Relaxed surfaces of CuAl (Pmma)

Miller indices refer to the conventional cell with roughly a = 4.2 Å, b = 2.8 Å, c = 4.5 Å. A slab's termination, or an adsorbate's site, needn't be the most stable one. Unless it was free, the lattice is the bulk crystal's, which may come from another functional.

A (100) slab (4 Al and 4 Cu atoms), relaxed in r2SCAN:
8
Lattice="2.7175 0 0 0 4.4559 0 0 0 20.5769" pbc="T T F"
Al 1.359 3.114 6.997
Cu 0 0.851 7.071
Al 1.359 1.35 9.175
Cu 0 3.613 9.255
Cu 0 0.843 11.321
Al 1.359 3.106 11.402
Cu 0 3.605 13.505
Al 1.359 1.342 13.58

A (100) slab with Cl added as an adsorbate (16 Al, 1 Cl and 16 Cu atoms), relaxed in r2SCAN with the first 16 atoms held:
33
Lattice="5.4351 4.4559 0 -5.4351 4.4559 0 0 0 20.5769" pbc="T T F"
Al -1.359 3.114 5.747
Al 1.359 3.114 5.747
Al -1.359 7.57 5.747
Al 1.359 7.57 5.747
Cu 0 0.851 5.821
Cu -2.718 5.307 5.821
Cu 0 5.307 5.821
Cu 2.718 5.307 5.821
Al -1.359 1.35 7.925
Al 1.359 1.35 7.925
Al -1.359 5.806 7.925
Al 1.359 5.806 7.925
Cu -2.718 3.613 8.005
Cu 0 3.613 8.005
Cu 2.718 3.613 8.005
Cu 0 8.069 8.005
Cu -0.005 0.829 10.053
Al -1.366 3.1 10.116
Cu -2.712 5.285 10.053
Cu 0.034 5.283 10.139
Cu 2.684 5.283 10.139
Al -1.351 7.555 10.116
Al 1.359 7.556 10.142
Al 1.359 3.068 10.15
Cu -2.705 3.591 12.24
Cu -0.023 3.592 12.214
Cu 2.741 3.592 12.214
Cu -0.012 8.047 12.24
Al 1.359 1.295 12.297
Al -1.328 1.36 12.279
Al -1.39 5.816 12.279
Al 1.359 5.898 12.591
Cl 1.359 4.794 14.52

A (100) slab with Cl added as an adsorbate (16 Al, 1 Cl and 16 Cu atoms), relaxed in r2SCAN with the first 16 atoms held:
33
Lattice="5.4351 4.4559 0 -5.4351 4.4559 0 0 0 20.5769" pbc="T T F"
Al -1.359 3.114 5.747
Al 1.359 3.114 5.747
Al -1.359 7.57 5.747
Al 1.359 7.57 5.747
Cu 0 0.851 5.821
Cu -2.718 5.307 5.821
Cu 0 5.307 5.821
Cu 2.718 5.307 5.821
Al -1.359 1.35 7.925
Al 1.359 1.35 7.925
Al -1.359 5.806 7.925
Al 1.359 5.806 7.925
Cu -2.718 3.613 8.005
Cu 0 3.613 8.005
Cu 2.718 3.613 8.005
Cu 0 8.069 8.005
Cu 0 0.839 10.073
Al -1.374 3.083 10.129
Al 1.374 3.083 10.129
Cu -2.72 5.284 10.057
Cu 2.72 5.284 10.057
Al -1.361 7.545 10.125
Al 1.361 7.545 10.125
Cu 0 5.291 10.209
Cu 0 3.535 12.187
Cu -2.733 3.628 12.211
Cu 2.733 3.628 12.211
Cu 0 8.104 12.165
Al -1.365 1.347 12.341
Al 1.365 1.347 12.341
Al -1.411 5.85 12.406
Al 1.411 5.85 12.406
Cl 0 5.448 14.335

A (100) slab with Cl added as an adsorbate (16 Al, 1 Cl and 16 Cu atoms), relaxed in r2SCAN with the first 16 atoms held:
33
Lattice="5.4351 4.4559 0 -5.4351 4.4559 0 0 0 20.5769" pbc="T T F"
Al -1.359 3.114 5.747
Al 1.359 3.114 5.747
Al -1.359 7.57 5.747
Al 1.359 7.57 5.747
Cu 0 0.851 5.821
Cu -2.718 5.307 5.821
Cu 0 5.307 5.821
Cu 2.718 5.307 5.821
Al -1.359 1.35 7.925
Al 1.359 1.35 7.925
Al -1.359 5.806 7.925
Al 1.359 5.806 7.925
Cu -2.718 3.613 8.005
Cu 0 3.613 8.005
Cu 2.718 3.613 8.005
Cu 0 8.069 8.005
Cu -0.006 0.835 10.056
Al -1.355 3.104 10.144
Cu -2.712 5.291 10.056
Cu 0.007 5.29 10.07
Cu 2.711 5.29 10.07
Al -1.363 7.56 10.144
Al 1.359 7.554 10.133
Al 1.359 3.052 10.202
Cu -0.008 3.626 12.242
Cu 2.725 3.626 12.242
Cu -2.75 3.668 12.219
Cu 0.033 8.123 12.219
Al -1.341 1.376 12.299
Al -1.376 5.832 12.299
Al 1.359 5.824 12.324
Al 1.359 1.421 12.979
Cl 1.359 1.435 15.122

A (100) slab (16 Al and 16 Cu atoms), relaxed in r2SCAN with the first 16 atoms held:
32
Lattice="5.4351 4.4559 0 -5.4351 4.4559 0 0 0 20.5769" pbc="T T F"
Al -1.359 3.114 5.747
Al 1.359 3.114 5.747
Al -1.359 7.57 5.747
Al 1.359 7.57 5.747
Cu 0 0.851 5.821
Cu -2.718 5.307 5.821
Cu 0 5.307 5.821
Cu 2.718 5.307 5.821
Al -1.359 1.35 7.925
Al 1.359 1.35 7.925
Al -1.359 5.806 7.925
Al 1.359 5.806 7.925
Cu -2.718 3.613 8.005
Cu 0 3.613 8.005
Cu 2.718 3.613 8.005
Cu 0 8.069 8.005
Cu -0.001 0.832 10.063
Al -1.359 3.097 10.143
Al 1.359 3.096 10.142
Cu -2.717 5.288 10.063
Cu 0 5.287 10.064
Cu 2.717 5.287 10.064
Al -1.359 7.553 10.143
Al 1.359 7.552 10.142
Al -1.359 1.334 12.317
Al 1.359 1.334 12.317
Cu -2.718 3.597 12.251
Cu 0.001 3.597 12.251
Cu 2.717 3.597 12.251
Al -1.358 5.79 12.317
Al 1.359 5.79 12.318
Cu 0 8.053 12.251
